Relaxed structures from a DFT study of randomly placed Zr vacancies in Al3Zr (I4/mmm); D023 structure, 5.8 per 100 lattice sites, or 23% of the Zr sites

They can include metastable forms, forms that only their symmetry keeps from distorting, and reference structures, such as a clean host or a free molecule. Many lattices were held, and may come from another functional. Learned potentials proposed many of the starting structures, and made any amorphous part.

A periodic cell (156 Al and 40 Zr atoms), relaxed in PBEsol with the lattice free:
196
Lattice="-7.9443 -11.8959 -0.0097 11.9111 -7.927 -0.0037 0.0027 0.012 16.9723" pbc="T T T"
Al 3.985 -17.941 -0.01
Al 2.034 -15.889 0.021
Al 5.947 -15.845 0.022
Al 0.014 -13.857 0.01
Al 7.907 -13.765 0.039
Al -6.027 -11.9 0.031
Al 5.937 -11.865 0.031
Al 7.946 -10.029 0.024
Al 2.043 -7.977 0.034
Al 9.997 -7.964 0.006
Al 3.962 -5.998 0.024
Al 7.955 -5.995 0.02
Al 5.932 -3.953 0.009
Al 4.003 -13.779 0.071
Al 2.061 -11.832 0.087
Al 3.982 -9.95 0.08
Al 5.89 -7.995 0.092
Zr 0.011 -15.877 1.993
Zr 4.004 -15.847 2.025
Zr -0.003 -11.889 2.024
Al 9.922 -9.936 2.013
Zr -4.006 -7.968 2.02
Zr -0.051 -7.9 1.978
Zr 7.923 -7.939 2.012
Al -2.121 -5.829 2.038
Zr 0.032 -3.989 2.008
Zr 3.924 -3.94 1.987
Al 2.109 -17.974 2.099
Al 5.999 -13.699 2.116
Zr -3.931 -11.887 2.062
Al -6.069 -10.047 2.136
Al 5.94 -10.045 2.083
Al -1.982 -9.898 2.121
Al 2.126 -9.895 2.104
Al 2.06 -6.043 2.089
Al 5.853 -6.037 2.118
Al 1.858 -1.848 2.126
Al -1.99 -13.885 2.157
Al 2.08 -13.785 2.153
Al 3.975 -17.83 4.242
Al 1.954 -15.914 4.211
Al 5.97 -15.827 4.202
Al -3.999 -13.89 4.224
Al 0.006 -13.897 4.191
Al 3.98 -13.872 4.204
Al 1.947 -11.858 4.21
Al 5.964 -11.883 4.216
Al -3.939 -9.897 4.247
Al -0.019 -9.908 4.222
Al 3.971 -9.893 4.202
Al 7.955 -9.907 4.168
Al -1.981 -7.918 4.236
Al 1.948 -7.919 4.197
Al 5.968 -7.924 4.196
Al 9.914 -7.94 4.212
Al -3.947 -5.994 4.224
Al -0.012 -5.931 4.209
Al 3.949 -5.911 4.238
Al 7.942 -5.937 4.217
Al -1.966 -3.97 4.2
Al 1.973 -3.973 4.227
Al 5.967 -4.006 4.222
Al -0.02 -1.989 4.215
Al -5.934 -11.872 4.27
Al -1.963 -11.878 4.283
Al 3.964 -15.838 6.3
Al 0.007 -15.652 6.348
Al 3.841 -11.996 6.268
Al -3.949 -11.895 6.339
Al 7.961 -11.871 6.269
Al -7.841 -11.773 6.299
Al 0.011 -7.93 6.347
Al 3.962 -7.931 6.289
Al 7.928 -7.929 6.284
Al -0.002 -3.974 6.323
Al 4.077 -3.833 6.343
Zr 5.97 -13.84 6.45
Al 0 -12.087 6.353
Zr 1.971 -9.909 6.426
Zr 5.926 -9.927 6.424
Al -4.07 -8.04 6.358
Zr 1.967 -17.836 6.454
Zr -1.959 -9.914 6.487
Zr 9.96 -9.883 6.453
Zr -1.996 -5.972 6.495
Zr 2.006 -5.93 6.467
Zr 5.945 -5.933 6.471
Zr 1.971 -1.972 6.476
Al 4 -17.806 8.407
Al 5.958 -15.889 8.417
Al -1.959 -15.751 8.401
Al 1.958 -15.765 8.374
Al 0.006 -13.863 8.444
Al 3.926 -13.875 8.413
Al -3.926 -13.838 8.438
Al -1.915 -11.963 8.411
Al 1.951 -11.948 8.413
Al -5.947 -11.835 8.415
Al -3.99 -9.92 8.439
Al 7.929 -13.883 8.484
Al 5.924 -11.891 8.461
Al 0.075 -9.939 8.528
Al 3.892 -9.929 8.493
Al 7.94 -9.907 8.456
Al -1.98 -7.96 8.505
Al 1.996 -7.976 8.516
Al 5.94 -7.93 8.47
Al 9.928 -7.898 8.474
Al 0.017 -5.962 8.497
Al 3.98 -5.93 8.475
Al 7.934 -5.902 8.455
Al -1.967 -3.965 8.493
Al 2.002 -3.94 8.481
Al 0.009 -1.959 8.489
Zr 1.968 -17.808 10.476
Zr 2.011 -13.898 10.497
Zr -1.991 -13.837 10.52
Zr 5.944 -13.839 10.489
Zr -5.962 -9.923 10.483
Zr -1.958 -9.925 10.518
Zr 5.955 -9.923 10.462
Zr 9.925 -9.888 10.5
Zr -1.974 -5.968 10.511
Zr 2.009 -5.935 10.484
Zr 5.957 -5.929 10.47
Zr 1.985 -1.951 10.514
Al -0.012 -15.821 10.579
Al 3.983 -15.849 10.576
Al -3.959 -11.878 10.64
Al 0.124 -11.811 10.627
Al 3.853 -11.797 10.589
Al 0.111 -8.025 10.646
Al 3.888 -8.023 10.603
Al -3.98 -7.937 10.647
Al 7.931 -7.91 10.634
Al 3.984 -3.936 10.62
Al 3.953 -19.799 10.66
Al 7.953 -11.892 10.663
Al 0.005 -3.957 10.675
Al 3.965 -17.797 12.749
Al 1.981 -15.859 12.747
Al -1.976 -15.842 12.74
Al 5.942 -15.831 12.745
Al -0.004 -13.88 12.735
Al 3.975 -13.886 12.723
Al 7.93 -13.878 12.748
Al -5.966 -11.882 12.72
Al -1.945 -11.882 12.729
Al 1.999 -11.918 12.732
Al 5.909 -11.904 12.696
Al 4.014 -9.892 12.747
Al 2.019 -7.916 12.719
Al 5.961 -7.9 12.715
Al -0.013 -5.947 12.744
Al 3.998 -5.927 12.725
Al 7.95 -5.932 12.748
Al -3.983 -13.877 12.754
Al -3.984 -9.893 12.771
Al -0.004 -9.876 12.764
Al 7.937 -9.889 12.756
Al -1.998 -7.91 12.756
Al 9.901 -7.909 12.763
Al -1.992 -3.957 12.781
Al 1.999 -3.958 12.757
Al 0.002 -1.994 12.776
Al -2.007 -9.894 14.827
Al 1.91 -9.778 14.821
Al 1.922 -6.048 14.834
Al 2.118 -17.959 14.903
Al 2 -13.879 14.852
Al -2.066 -13.762 14.867
Al 6.052 -13.713 14.889
Zr 3.916 -11.872 14.902
Al -6.005 -10.11 14.882
Al 6.076 -10.063 14.881
Zr 4.028 -7.952 14.944
Al -2.067 -5.886 14.878
Al 5.942 -5.93 14.882
Al 1.937 -1.763 14.899
Zr 0.018 -15.864 15.006
Zr 4.011 -15.824 14.972
Zr 0.039 -11.871 14.97
Al 9.917 -9.919 14.953
Zr -4.051 -7.937 14.982
Zr 7.909 -7.925 14.968
Zr 0.039 -3.969 14.952
Zr 3.943 -3.918 14.976
Al -4.01 -13.749 16.904
Al -2.012 -11.864 16.927
Al -4.022 -9.993 16.905
Al 0.006 -9.828 16.917
Al -2.005 -7.901 16.906
Al -0.02 -5.979 16.9
Al -2.04 -3.955 16.964
Al 1.963 -3.939 16.958
Al -0.015 -1.888 16.957

A periodic cell (156 Al and 40 Zr atoms), relaxed in PBEsol with the lattice free:
196
Lattice="9.9374 1.9845 8.4799 1.9843 13.9009 -8.4782 -9.9251 9.9221 8.4658" pbc="T T T"
Zr 1.992 13.895 -6.477
Al -0.02 15.888 -6.325
Al 1.983 11.906 -4.238
Al -0.011 13.898 -4.203
Al 3.961 13.891 -4.211
Al 1.973 15.888 -4.223
Al 1.987 5.959 -2.184
Al 1.955 10.111 -2.126
Al 2.029 13.773 -2.117
Al -1.938 13.852 -2.105
Al 5.802 13.884 -2.126
Al -2.06 17.768 -2.147
Al 2.113 17.771 -2.118
Zr 0.004 7.941 -2.043
Zr 3.966 7.943 -2.003
Zr 0.04 15.892 -2.019
Zr 7.932 15.884 -2.006
Zr -3.984 19.85 -2.016
Al 3.946 10.025 -0.061
Al 0.012 10.069 -0.065
Al 5.888 11.934 -0.072
Al 0.022 13.776 -0.051
Al 3.957 13.835 -0.083
Al -3.976 13.975 -0.102
Al -1.984 15.846 -0.061
Al 2.084 15.813 -0.092
Al 5.85 15.852 -0.094
Al -3.989 17.739 -0.096
Al -0.031 2.003 -0.02
Al 1.994 3.967 0.004
Al -0.022 5.963 -0.034
Al 3.992 5.958 0.03
Al -1.979 7.97 -0.027
Al 1.967 8 -0.024
Al 5.956 7.959 0.003
Al -1.937 11.944 -0.023
Al 1.989 11.93 -0.046
Al 7.913 13.893 -0.02
Al 9.897 15.917 -0.001
Al 0.047 17.831 -0.01
Al 3.988 17.876 0.014
Al -5.963 19.785 -0.035
Al -1.973 19.817 -0.015
Al -3.945 21.829 0.009
Al 2.082 19.885 0.097
Zr 0.002 3.983 1.985
Zr -3.936 7.975 2.005
Zr -0.015 7.953 1.969
Zr 3.955 7.97 2.002
Zr 7.919 7.964 2.017
Zr -4.025 11.944 2.007
Zr 3.993 11.9 2.049
Zr 7.968 11.898 1.983
Zr -3.907 15.833 2.009
Zr 3.955 15.846 2.011
Zr 0.049 15.879 2.01
Zr 7.902 15.888 2.014
Zr -7.924 19.848 1.984
Zr -3.982 19.81 1.974
Zr 0.006 19.809 1.997
Zr 3.972 3.97 2.052
Al -2.005 5.955 2.095
Al 5.951 9.944 2.136
Al -1.875 10.094 2.066
Al 1.866 10.071 2.081
Al -1.84 13.757 2.051
Al 1.88 13.751 2.084
Al 5.944 13.883 2.138
Al -6.062 14.036 2.09
Al -6.051 17.706 2.074
Al -1.978 17.829 2.099
Al -1.893 21.901 2.12
Al 1.984 1.986 2.195
Al 6.044 5.88 2.17
Al 1.982 5.979 2.157
Al 9.923 13.907 2.175
Al 2.104 17.942 2.174
Al 5.847 17.957 2.164
Al -5.941 21.82 2.177
Al 1.966 4.009 4.247
Al 5.942 3.982 4.235
Al -3.936 5.949 4.245
Al -0.007 5.972 4.239
Al 3.948 5.999 4.249
Al 7.957 5.952 4.198
Al -1.986 7.949 4.23
Al -5.897 7.95 4.229
Al 1.981 7.973 4.223
Al 5.945 7.975 4.235
Al 9.903 7.955 4.243
Al -3.955 9.936 4.213
Al -0.019 9.916 4.223
Al 3.952 9.928 4.244
Al -5.913 11.914 4.232
Al -1.988 11.915 4.229
Al 2.007 11.906 4.245
Al 9.923 11.864 4.221
Al -7.923 13.902 4.218
Al -3.951 13.894 4.223
Al -0.007 13.92 4.25
Al 7.923 13.898 4.24
Al 2.003 15.821 4.227
Al -5.912 15.864 4.234
Al -1.972 15.855 4.239
Al -0.026 17.837 4.22
Al 7.954 17.843 4.24
Al -7.927 17.881 4.237
Al -3.935 17.858 4.218
Al 3.972 17.865 4.232
Al -5.938 19.8 4.213
Al -1.991 19.826 4.238
Al 2.009 19.867 4.199
Al 5.964 19.875 4.23
Al -3.934 21.808 4.219
Al -0.009 21.793 4.212
Al 3.987 21.854 4.237
Al -2.018 23.829 4.244
Al 3.982 1.977 4.252
Al -1.971 3.996 4.26
Al 7.938 9.945 4.255
Al 5.961 11.9 4.255
Al 3.962 13.896 4.251
Al 5.952 15.874 4.268
Al 3.947 3.994 6.333
Al 7.823 4.081 6.303
Al 7.843 7.865 6.322
Al -7.929 11.903 6.286
Al -0.004 11.892 6.335
Al 3.921 16.069 6.349
Al 0.132 19.722 6.341
Al 3.955 19.669 6.308
Al -4.06 19.949 6.345
Al 0 23.816 6.263
Zr 9.936 5.964 6.447
Al 4.063 7.849 6.384
Al -3.939 7.917 6.362
Al 0.006 7.949 6.361
Zr 1.985 9.933 6.443
Al -3.925 11.922 6.387
Al 3.962 11.903 6.366
Al 8.068 12.047 6.385
Al -3.94 15.873 6.36
Al 0.124 16.014 6.399
Zr 2.005 21.851 6.412
Zr -1.94 5.924 6.493
Zr 1.958 5.991 6.464
Zr -5.917 9.927 6.496
Zr -1.97 9.906 6.456
Zr 5.971 9.957 6.497
Zr -5.937 13.899 6.499
Zr -1.919 13.917 6.486
Zr 1.968 13.866 6.465
Zr 5.912 13.903 6.468
Zr -2.008 17.88 6.452
Zr -1.956 21.814 6.451
Al 5.905 4.035 8.434
Al 7.871 5.956 8.419
Al 1.992 15.983 8.447
Al 3.945 17.86 8.438
Al 2.015 19.716 8.408
Al -1.96 19.835 8.449
Al 3.887 6.012 8.55
Al 5.937 7.907 8.459
Al -7.93 9.938 8.458
Al 3.916 9.89 8.549
Al -5.903 11.91 8.512
Al 5.969 11.95 8.493
Al 3.945 13.937 8.468
Al -1.952 15.862 8.536
Al 0.078 17.861 8.47
Al 0.034 21.797 8.45
Al 1.993 23.815 8.452
Al -1.951 7.984 8.556
Al 1.978 8.004 8.574
Al -3.864 9.944 8.572
Al 0.003 9.926 8.582
Al 1.968 11.839 8.565
Al -1.949 11.879 8.57
Al -3.852 13.863 8.575
Al -0.036 13.895 8.587
Zr 5.944 5.957 10.5
Zr -5.962 9.915 10.495
Zr 2.027 13.908 10.49
Al 0.142 19.715 10.543
Al 0.075 8.004 10.629
Al 3.824 7.967 10.603
Al 3.897 11.823 10.594
Al -3.795 11.908 10.625
Al -0.05 11.863 10.611
Al 0.05 15.924 10.575
Al -0.006 9.945 12.65
Al -1.971 11.943 12.705
Al 2.021 11.925 12.686
Al 0.032 13.892 12.669
Al 1.997 9.945 14.748
Zr -0.018 11.922 14.924

A periodic cell (156 Al and 40 Zr atoms), relaxed in PBEsol with the lattice free:
196
Lattice="-11.9085 3.965 -0.0026 -3.9698 -15.861 0.0011 0.0031 -0.0019 16.9314" pbc="T T T"
Al -7.973 -13.81 0.022
Al -13.868 -7.942 0.038
Al -9.951 -7.938 0.022
Al -7.916 -1.974 0.016
Al -11.868 2.009 0.012
Al -7.933 2.01 0.024
Al -13.769 -11.825 0.106
Al -10.07 -11.821 0.115
Al -9.806 0.035 0.08
Al -6.039 0.027 0.071
Zr -15.872 -11.879 1.994
Zr -8.002 -11.865 2.003
Al -5.975 -9.893 2.014
Zr -3.92 -7.954 1.984
Al -6.066 -6.112 2.014
Zr -11.904 -3.986 1.974
Zr -7.946 -4.012 1.979
Zr -4.004 -4.001 1.977
Zr -11.895 0.007 1.992
Zr -3.952 0.051 1.998
Al -5.845 -13.704 2.063
Al -13.822 -9.792 2.099
Al -9.995 -9.754 2.101
Al -9.931 -6.151 2.086
Al -13.892 -6.147 2.086
Al -1.978 -5.952 2.075
Al -2.002 -1.981 2.09
Al -9.823 -1.922 2.091
Al -6.036 -1.906 2.073
Al -9.738 2.016 2.1
Al -6.139 2.018 2.088
Al -7.935 -13.878 4.198
Al -3.989 -13.888 4.192
Al -13.935 -11.91 4.185
Al -9.905 -11.902 4.181
Al -5.988 -11.873 4.205
Al -11.916 -9.929 4.162
Al -7.936 -9.889 4.155
Al -3.974 -9.895 4.17
Al -13.905 -7.926 4.211
Al -9.927 -7.929 4.218
Al -5.93 -7.939 4.194
Al -1.986 -7.932 4.207
Al -3.976 -5.967 4.197
Al -11.917 -5.924 4.182
Al -7.944 -5.933 4.192
Al -9.924 -3.974 4.195
Al -5.942 -3.991 4.194
Al -1.977 -3.978 4.224
Al -11.9 -2.004 4.21
Al -7.926 -2.024 4.219
Al -3.973 -2.004 4.217
Al -9.949 0 4.194
Al -5.924 0.001 4.2
Al -2.005 0 4.227
Al -11.93 1.979 4.211
Al -7.946 1.964 4.23
Al -11.906 -11.884 6.273
Al -7.957 -11.882 6.305
Al -3.982 -11.887 6.272
Al -11.918 -7.937 6.264
Al -7.945 -7.94 6.309
Al -3.96 -7.917 6.319
Al -11.911 -3.966 6.344
Al -7.935 -3.993 6.322
Al -11.908 -0.02 6.331
Al -7.931 -0.021 6.271
Al -3.969 -0.01 6.322
Al -0.009 -0.016 6.314
Zr -13.906 -9.905 6.412
Zr -9.929 -9.888 6.424
Zr -5.942 -9.894 6.436
Zr -9.941 -5.962 6.443
Zr -5.983 -5.982 6.439
Zr -1.972 -5.952 6.44
Al -3.98 -4.016 6.363
Zr -5.968 1.968 6.434
Zr -5.961 -13.868 6.47
Zr -13.896 -5.957 6.458
Zr -9.902 -1.998 6.455
Zr -5.942 -2.011 6.462
Zr -2.006 -2.019 6.487
Zr -9.916 1.966 6.458
Al -3.981 -13.884 8.455
Al -7.952 -13.847 8.465
Al -13.891 -11.893 8.459
Al -5.975 -11.87 8.472
Al -9.926 -11.839 8.484
Al -11.866 -9.922 8.49
Al -7.972 -9.905 8.514
Al -3.973 -9.869 8.489
Al -9.917 -7.981 8.53
Al -13.896 -7.938 8.457
Al -2.008 -7.849 8.545
Al -7.91 -5.969 8.524
Al -3.967 -5.97 8.519
Al -11.915 -5.944 8.476
Al -5.93 -4.078 8.542
Al -9.921 -3.983 8.477
Al -11.946 -1.995 8.504
Al -7.916 -2.042 8.473
Al -3.972 -2.036 8.49
Al -9.92 -0.025 8.473
Al -5.941 -0.016 8.457
Al -1.995 -0.013 8.476
Al -11.925 1.948 8.484
Al -7.929 2.004 8.462
Al -5.927 -7.854 8.571
Al -2.015 -4.073 8.558
Zr -5.959 -13.863 10.479
Zr -13.913 -9.904 10.468
Zr -5.942 -9.916 10.506
Zr -13.881 -5.973 10.482
Zr -9.954 -5.941 10.487
Zr -9.899 -2.004 10.465
Zr -5.941 -2.002 10.484
Zr -2.004 -2.01 10.5
Zr -9.913 1.977 10.463
Zr -5.964 1.979 10.454
Al -11.818 -11.787 10.59
Al -8.049 -11.785 10.61
Al -11.815 -8.036 10.627
Al -3.96 -7.733 10.632
Al -7.831 -4.098 10.639
Al -12.005 -3.868 10.608
Al -11.991 -0.106 10.612
Al -7.932 -0.014 10.605
Al -3.968 0.003 10.633
Al -0.012 -0.013 10.616
Al -3.98 -11.886 10.659
Al -7.916 -7.908 10.668
Al -3.982 -4.187 10.657
Al -9.936 -7.97 12.628
Al -7.933 -13.872 12.715
Al -3.966 -13.888 12.74
Al -13.889 -11.89 12.712
Al -9.93 -11.922 12.724
Al -6.002 -11.896 12.714
Al -11.932 -9.909 12.743
Al -7.95 -9.915 12.74
Al -3.97 -9.901 12.72
Al -13.885 -7.923 12.656
Al -5.92 -7.918 12.7
Al -11.882 -5.921 12.705
Al -13.871 -4.012 12.729
Al -9.892 -3.983 12.702
Al -5.93 -3.954 12.742
Al -1.952 -3.947 12.716
Al -11.859 -2.001 12.728
Al -7.943 -2.002 12.713
Al -3.965 -1.937 12.709
Al -9.923 0.004 12.699
Al -5.963 0.015 12.732
Al -11.887 2.001 12.719
Al -7.947 1.996 12.686
Al -7.949 -5.991 12.764
Al -3.943 -5.926 12.796
Al -1.976 0.024 12.758
Al -9.966 -13.86 14.831
Al -13.892 -9.672 14.827
Al -9.919 -9.65 14.796
Al -13.843 -6.185 14.823
Al -9.94 -6.191 14.801
Al -5.983 -6.051 14.78
Al -2.033 -5.875 14.785
Al -5.849 -2.076 14.825
Al -9.905 -2.001 14.825
Al -2.049 -2.031 14.822
Al -5.846 -13.712 14.881
Zr -8.03 -11.861 14.936
Zr -11.901 -11.812 14.9
Al -5.971 -9.896 14.868
Zr -3.877 -7.978 14.905
Zr -11.895 -3.991 14.934
Zr -7.954 -4.005 14.918
Zr -11.867 0.02 14.944
Zr -7.927 -0.024 14.903
Al -9.874 2.012 14.851
Zr -15.831 -11.864 14.954
Zr -3.96 0.064 14.959
Al -3.97 -5.954 16.846
Al -5.916 -4 16.846
Al -3.938 -13.706 16.928
Al -5.944 -11.842 16.92
Al -3.968 -10.07 16.92
Al -7.959 -9.756 16.915
Al -11.908 -9.739 16.905
Al -5.965 -7.969 16.884
Al -11.904 -6.122 16.911
Al -7.941 -6.126 16.892
Al -9.906 -4.05 16.926
Al -13.874 -4.034 16.913
Al -2.032 -3.95 16.87
Al -11.881 -1.986 16.925
Al -3.991 -2 16.897
Al -1.963 0.05 16.923
